Relaxed structures: Fm-3m AgBr(100) on Im-3 IrP3(100)

4 cells of AgBr(100) on 1 of IrP3(100), with [01-1] along [001]; the film is strained by −1.2% and −1.2% in the plane and +1.4% along its normal. The learned potential PET-MAD placed the film on the substrate, for up to three pairs of terminations. DFT then relaxed up to 6 Å on each side of the interface, with the rest of the substrate held and the rest of the film rigid, and the same atoms of each slab alone.

The interface (32 Ag, 32 Br, 24 Ir and 72 P atoms), relaxed in r2SCAN+rVV10:
160
Lattice="8.0195 0 0 0 8.0195 0 0 0 60.48" pbc="T T F"
P 8.014 2.872 7.366
P 8.017 5.144 7.361
P 2.932 0 8.028
P 5.08 0.001 8.028
P 4.004 2.99 8.277
P 4.005 5.03 8.28
Ir 1.95 2.015 8.799
Ir 6.06 2.014 8.801
Ir 1.949 6.005 8.799
Ir 6.061 6.006 8.802
P 8.017 1.093 9.635
P 8.016 6.927 9.632
P 1.126 4.01 9.67
P 6.882 4.009 9.67
P 2.884 1.181 10.741
P 5.126 1.181 10.743
P 2.885 6.838 10.742
P 5.126 6.838 10.745
P 1.169 4.01 11.894
P 6.849 4.011 11.893
P 0.001 1.115 11.96
P 0 6.907 11.96
Ir 2.005 2.005 12.764
Ir 6.015 2.005 12.764
Ir 2.005 6.015 12.764
Ir 6.015 6.015 12.764
P 4.01 2.895 13.6
P 4.01 5.125 13.6
P 2.841 0 13.653
P 5.178 0 13.653
P 1.115 2.841 14.768
P 6.904 2.841 14.768
P 1.115 5.178 14.768
P 6.904 5.178 14.768
P 2.841 0 15.884
P 5.178 0 15.884
P 4.01 2.895 15.937
P 4.01 5.125 15.937
Ir 2.005 2.005 16.773
Ir 6.015 2.005 16.773
Ir 2.005 6.015 16.773
Ir 6.015 6.015 16.773
P 0 1.115 17.61
P 0 6.904 17.61
P 1.169 4.01 17.663
P 6.851 4.01 17.663
P 2.895 1.169 18.778
P 5.125 1.169 18.778
P 2.895 6.851 18.778
P 5.125 6.851 18.778
P 0 1.115 19.947
P 1.169 4.01 19.893
P 6.851 4.01 19.893
P 0 6.904 19.947
Ir 2.005 2.005 20.783
Ir 6.015 2.005 20.783
Ir 2.005 6.015 20.783
Ir 6.015 6.015 20.783
P 4.01 2.895 21.619
P 4.01 5.125 21.619
P 2.841 0 21.673
P 5.178 0 21.673
P 1.115 2.841 22.788
P 6.904 2.841 22.788
P 1.115 5.178 22.788
P 6.904 5.178 22.788
P 2.841 0 23.903
P 5.178 0 23.903
P 4.01 2.895 23.956
P 4.01 5.125 23.956
Ir 2.005 2.005 24.793
Ir 6.015 2.005 24.793
Ir 2.005 6.015 24.793
Ir 6.015 6.015 24.793
P 0 1.111 25.589
P 0 6.907 25.59
P 1.169 4.009 25.67
P 6.851 4.009 25.67
P 2.892 1.169 26.822
P 5.129 1.171 26.823
P 2.891 6.841 26.824
P 5.128 6.843 26.824
P 0 1.099 27.897
P 1.146 4.006 27.909
P 6.875 4.007 27.909
P 0.001 6.915 27.9
Ir 1.939 1.986 28.794
Ir 6.081 1.988 28.795
Ir 1.938 6.024 28.796
Ir 6.081 6.026 28.795
P 4.009 2.952 29.506
P 4.01 5.064 29.517
P 2.723 8.014 29.702
P 5.296 8.015 29.7
P 0.001 2.826 30.254
P -0.001 5.18 30.259
Ag 4.013 2.308 31.957
Ag 4.012 5.663 31.985
Br 2.206 7.998 32.292
Br 5.817 7.999 32.297
Ag 0.002 1.887 32.529
Ag 0.002 6.06 32.558
Br 2.028 3.97 32.89
Br 5.995 3.97 32.892
Br 0.003 1.836 35.362
Br 0.002 6.035 35.374
Br 4.011 6.02 35.445
Ag 2.042 7.95 35.376
Ag 5.981 7.95 35.375
Br 4.011 1.87 35.46
Ag 2.035 3.937 35.586
Ag 5.989 3.937 35.587
Ag 0.002 1.882 38.339
Ag 4.012 1.882 38.339
Br 2.007 3.887 38.339
Br 6.017 3.887 38.339
Ag 0.002 5.892 38.339
Ag 4.012 5.892 38.339
Br 2.007 7.897 38.339
Br 6.017 7.897 38.339
Br 0.002 1.882 41.25
Br 4.012 1.882 41.25
Ag 2.007 3.887 41.25
Ag 6.017 3.887 41.25
Br 0.002 5.892 41.25
Br 4.012 5.892 41.25
Ag 2.007 7.897 41.25
Ag 6.017 7.897 41.25
Ag 0.002 1.882 44.161
Ag 4.012 1.882 44.161
Br 2.007 3.887 44.161
Br 6.017 3.887 44.161
Ag 0.002 5.892 44.161
Ag 4.012 5.892 44.161
Br 2.007 7.897 44.161
Br 6.017 7.897 44.161
Br 0.002 1.882 47.072
Br 4.012 1.882 47.072
Ag 2.007 3.887 47.072
Ag 6.017 3.887 47.072
Br 0.002 5.892 47.072
Br 4.012 5.892 47.072
Ag 2.007 7.897 47.072
Ag 6.017 7.897 47.072
Br 2.007 3.89 49.922
Br 6.017 3.89 49.922
Br 2.007 7.9 49.922
Br 6.017 7.9 49.922
Ag 0.001 1.882 50.187
Ag 4.011 1.882 50.187
Ag 0.001 5.892 50.187
Ag 4.011 5.892 50.187
Ag 2.004 3.906 52.713
Ag 6.013 3.906 52.713
Ag 2.004 7.916 52.713
Ag 6.013 7.916 52.713
Br 4.008 1.903 53.062
Br 8.018 1.903 53.062
Br 4.008 5.912 53.062
Br 8.018 5.912 53.062

The strained slab of Fm-3m AgBr(100) alone (32 Ag and 32 Br atoms), relaxed in r2SCAN+rVV10:
64
Lattice="8.0195 0 0 0 8.0195 0 0 0 34.56" pbc="T T F"
Br 6.395 0.332 6.919
Br 6.393 4.337 6.931
Br 2.38 3.833 7.025
Br 2.38 7.84 7.025
Ag 0.444 2.039 7.322
Ag 0.44 6.049 7.319
Ag 4.516 2.216 7.377
Ag 4.525 6.233 7.381
Ag 6.008 3.759 9.819
Ag 6.009 7.765 9.801
Ag 1.996 3.784 9.94
Ag 1.998 7.797 9.942
Br 4.027 1.752 10.097
Br 8.007 1.798 10.1
Br 4.027 5.764 10.098
Br 8.013 5.81 10.101
Ag 0.01 1.77 12.959
Ag 4.019 1.77 12.959
Br 2.014 3.775 12.959
Br 6.024 3.775 12.959
Ag 0.01 5.78 12.959
Ag 4.019 5.78 12.959
Br 2.014 7.785 12.959
Br 6.024 7.785 12.959
Br 0.01 1.77 15.87
Br 4.019 1.77 15.87
Ag 2.014 3.775 15.87
Ag 6.024 3.775 15.87
Br 0.01 5.78 15.87
Br 4.019 5.78 15.87
Ag 2.014 7.785 15.87
Ag 6.024 7.785 15.87
Ag 0.01 1.77 18.781
Ag 4.019 1.77 18.781
Br 2.014 3.775 18.781
Br 6.024 3.775 18.781
Ag 0.01 5.78 18.781
Ag 4.019 5.78 18.781
Br 2.014 7.785 18.781
Br 6.024 7.785 18.781
Br 0.01 1.77 21.692
Br 4.019 1.77 21.692
Ag 2.014 3.775 21.692
Ag 6.024 3.775 21.692
Br 0.01 5.78 21.692
Br 4.019 5.78 21.692
Ag 2.014 7.785 21.692
Ag 6.024 7.785 21.692
Br 2.015 3.779 24.542
Br 6.025 3.779 24.542
Br 2.015 7.788 24.542
Br 6.025 7.788 24.542
Ag 0.009 1.77 24.807
Ag 4.019 1.77 24.807
Ag 0.009 5.78 24.807
Ag 4.019 5.78 24.807
Ag 2.011 3.795 27.333
Ag 6.021 3.795 27.333
Ag 2.011 7.804 27.333
Ag 6.021 7.804 27.333
Br 0.006 1.791 27.682
Br 4.016 1.791 27.682
Br 0.006 5.801 27.682
Br 4.016 5.801 27.682
